Relaxed crystal structures

Li3Ca4NbSi4 (P-43m), relaxed in r2SCAN:
{"group": "P-43m", "cell": {"a": 6.595}, "sites": [["Nb", "1a", 0, 0, 0], ["Ca", "1b", 0.5, 0.5, 0.5], ["Ca", "3c", 0, 0.5, 0.5], ["Li", "3d", 0.5, 0, 0], ["Si", "4e", 0.2244, 0.2244, 0.2244]]}

Ba3Si4H2 (C2/c), relaxed in r2SCAN:
{"group": "I2/a", "cell": {"a": 12.842, "b": 8.345, "c": 8.604, "beta": 87.19}, "sites": [["Ba", "4e", 0.25, 0.0138, 0], ["Ba", "8f", -0.0045, 0.7314, 0.1458], ["Si", "8f", 0.3113, 0.6197, 0.1014], ["Si", "8f", 0.3161, 0.4178, 0.8965], ["H", "8f", 0.0541, 1.063, 0.1039]]}

KScSi (P4/nmm), relaxed in r2SCAN:
{"group": "P4/nmm", "origin": 2, "cell": {"a": 4.864, "c": 7.587}, "sites": [["Sc", "2a", 0.75, 0.25, 0], ["Si", "2c", 0.25, 0.25, 0.1649], ["K", "2c", 0.25, 0.25, 0.6286]]}

NaScSi (P4/nmm), relaxed in r2SCAN:
{"group": "P4/nmm", "origin": 2, "cell": {"a": 4.786, "c": 6.847}, "sites": [["Sc", "2a", 0.75, 0.25, 0], ["Si", "2c", 0.25, 0.25, 0.1848], ["Na", "2c", 0.25, 0.25, 0.6254]]}

K2MgTiSi2 (P-4m2), relaxed in r2SCAN:
{"group": "P-4m2", "cell": {"a": 4.515, "c": 7.887}, "sites": [["Ti", "1a", 0, 0, 0], ["Mg", "1b", 0.5, 0.5, 0], ["Si", "2g", 0, 0.5, 0.1709], ["K", "2g", 0, 0.5, 0.641]]}

Cs2MgTiSi2 (P-4m2), relaxed in r2SCAN:
{"group": "P-4m2", "cell": {"a": 4.557, "c": 9.09}, "sites": [["Ti", "1a", 0, 0, 0], ["Mg", "1b", 0.5, 0.5, 0], ["Si", "2g", 0, 0.5, 0.1457], ["Cs", "2g", 0, 0.5, 0.6483]]}

K4Mg2ZrTiSi4 (P-42m), relaxed in r2SCAN:
{"group": "P-42m", "cell": {"a": 6.476, "c": 7.903}, "sites": [["Ti", "1a", 0, 0, 0], ["Zr", "1d", 0.5, 0.5, 0], ["Mg", "2e", 0.5, 0, 0], ["Si", "4n", 0.2436, 0.2436, 0.1736], ["K", "4n", 0.2478, 0.2478, 0.6386]]}

K2LiVSi2 (P-4m2), relaxed in LAK:
{"group": "P-4m2", "cell": {"a": 4.539, "c": 7.307}, "sites": [["V", "1a", 0, 0, 0], ["Li", "1b", 0.5, 0.5, 0], ["Si", "2g", 0, 0.5, 0.1459], ["K", "2g", 0, 0.5, 0.6484]]}

K2TiZnSi2 (P-4m2), relaxed in r2SCANh:
{"group": "P-4m2", "cell": {"a": 4.302, "c": 8.088}, "sites": [["Ti", "1a", 0, 0, 0], ["Zn", "1b", 0.5, 0.5, 0], ["Si", "2g", 0, 0.5, 0.1683], ["K", "2g", 0, 0.5, 0.6476]]}

K2TiCdSi2 (P-4m2), relaxed in r2SCANh:
{"group": "P-4m2", "cell": {"a": 4.427, "c": 8.075}, "sites": [["Ti", "1a", 0, 0, 0], ["Cd", "1b", 0.5, 0.5, 0], ["Si", "2g", 0, 0.5, 0.1757], ["K", "2g", 0, 0.5, 0.6446]]}
